Relaxed point defects in Ba2SrB18 (P4/mmm)

Each is one defect in a periodic cell, named by the atoms that it adds and removes. Nearby atoms may have rearranged, and its site needn't be the most stable one. Unless it was free, the lattice is the bulk crystal's, which may come from another functional.

One interstitial B atom (B91Ba10Sr5), relaxed in r2SCAN with the lattice free:
106
Lattice="8.4749 -4.2644 0.0032 4.2375 8.529 0.0015 0.0048 -0.0001 12.7294" pbc="T T T"
B 6.353 -2.143 0.842
B 6.352 2.115 0.849
B 6.395 6.355 0.849
B 1.982 2.12 0.893
B 10.625 2.148 0.85
B 5.142 -2.181 2.096
B 7.642 -2.123 2.083
B 9.241 -1.377 2.069
B 2.281 -0.966 2.089
B 6.379 -0.879 2.091
B 2.254 0.722 2.077
B 6.369 0.856 2.09
B 10.736 0.945 2.092
B 0.766 1.359 2.067
B 3.335 2.118 2.076
B 5.093 2.099 2.086
B 7.621 2.113 2.091
B 9.383 2.151 2.092
B 6.354 3.359 2.091
B 10.646 3.413 2.094
B 2.254 3.519 2.077
B 6.381 5.088 2.092
B 10.656 5.127 2.095
B 7.673 6.275 2.094
B 5.164 6.397 2.091
B 3.438 6.481 2.088
B 1.995 2.121 3.289
B 6.368 -2.142 3.363
B 6.349 2.115 3.351
B 10.627 2.143 3.356
B 6.395 6.357 3.355
Ba 8.489 4.242 4.245
Ba 4.255 4.263 4.237
Ba 4.252 -0.027 4.25
Ba 8.457 0.062 4.313
Ba 4.233 8.449 4.32
B 6.362 -2.146 5.115
B 2.062 2.12 5.087
B 6.35 2.122 5.111
B 10.605 2.126 5.118
B 6.372 6.371 5.113
B 3.357 2.121 6.332
B 5.104 -2.148 6.368
B 7.602 -2.143 6.378
B 9.331 -2.145 6.378
B 2.12 -0.895 6.364
B 6.351 -0.889 6.372
B 2.112 0.863 6.352
B 6.346 0.867 6.372
B 10.59 0.863 6.368
B 5.095 2.123 6.355
B 7.599 2.125 6.373
B 9.343 2.123 6.373
B 2.109 3.375 6.352
B 6.351 3.376 6.37
B 10.594 3.373 6.381
B 6.359 5.124 6.373
B 10.593 5.129 6.377
B 3.369 6.376 6.377
B 5.11 6.375 6.37
B 7.609 6.38 6.374
B 6.349 -2.143 7.626
B 2.121 2.119 7.612
B 6.34 2.121 7.623
B 10.591 2.114 7.629
B 6.357 6.382 7.625
Ba 4.229 -0.011 8.501
Ba 8.469 -0.014 8.501
Ba 4.233 4.246 8.501
Ba 8.472 4.253 8.502
Ba 4.238 8.516 8.499
B 6.348 -2.143 9.376
B 2.121 2.119 9.388
B 6.341 2.121 9.38
B 10.591 2.114 9.379
B 6.356 6.383 9.378
B 5.1 -2.148 10.634
B 7.602 -2.144 10.627
B 9.327 -2.145 10.627
B 2.117 -0.893 10.641
B 6.351 -0.888 10.636
B 6.346 0.865 10.635
B 10.588 0.862 10.644
B 7.601 2.126 10.632
B 9.34 2.124 10.637
B 6.35 3.378 10.637
B 10.592 3.376 10.629
B 6.358 5.123 10.634
B 10.592 5.127 10.634
B 3.37 6.376 10.627
B 5.107 6.376 10.637
B 7.609 6.381 10.631
B 2.109 0.861 10.653
B 3.357 2.12 10.676
B 5.094 2.122 10.653
B 2.107 3.376 10.654
B 6.356 -2.147 11.874
B 2.056 2.119 11.898
B 6.354 2.122 11.878
B 10.603 2.129 11.876
B 6.372 6.37 11.877
Sr 8.446 0.096 12.629
Sr 4.221 8.414 12.622
Sr 4.262 -0.042 12.699
Sr 8.488 4.246 12.72
Sr 4.272 4.276 12.718
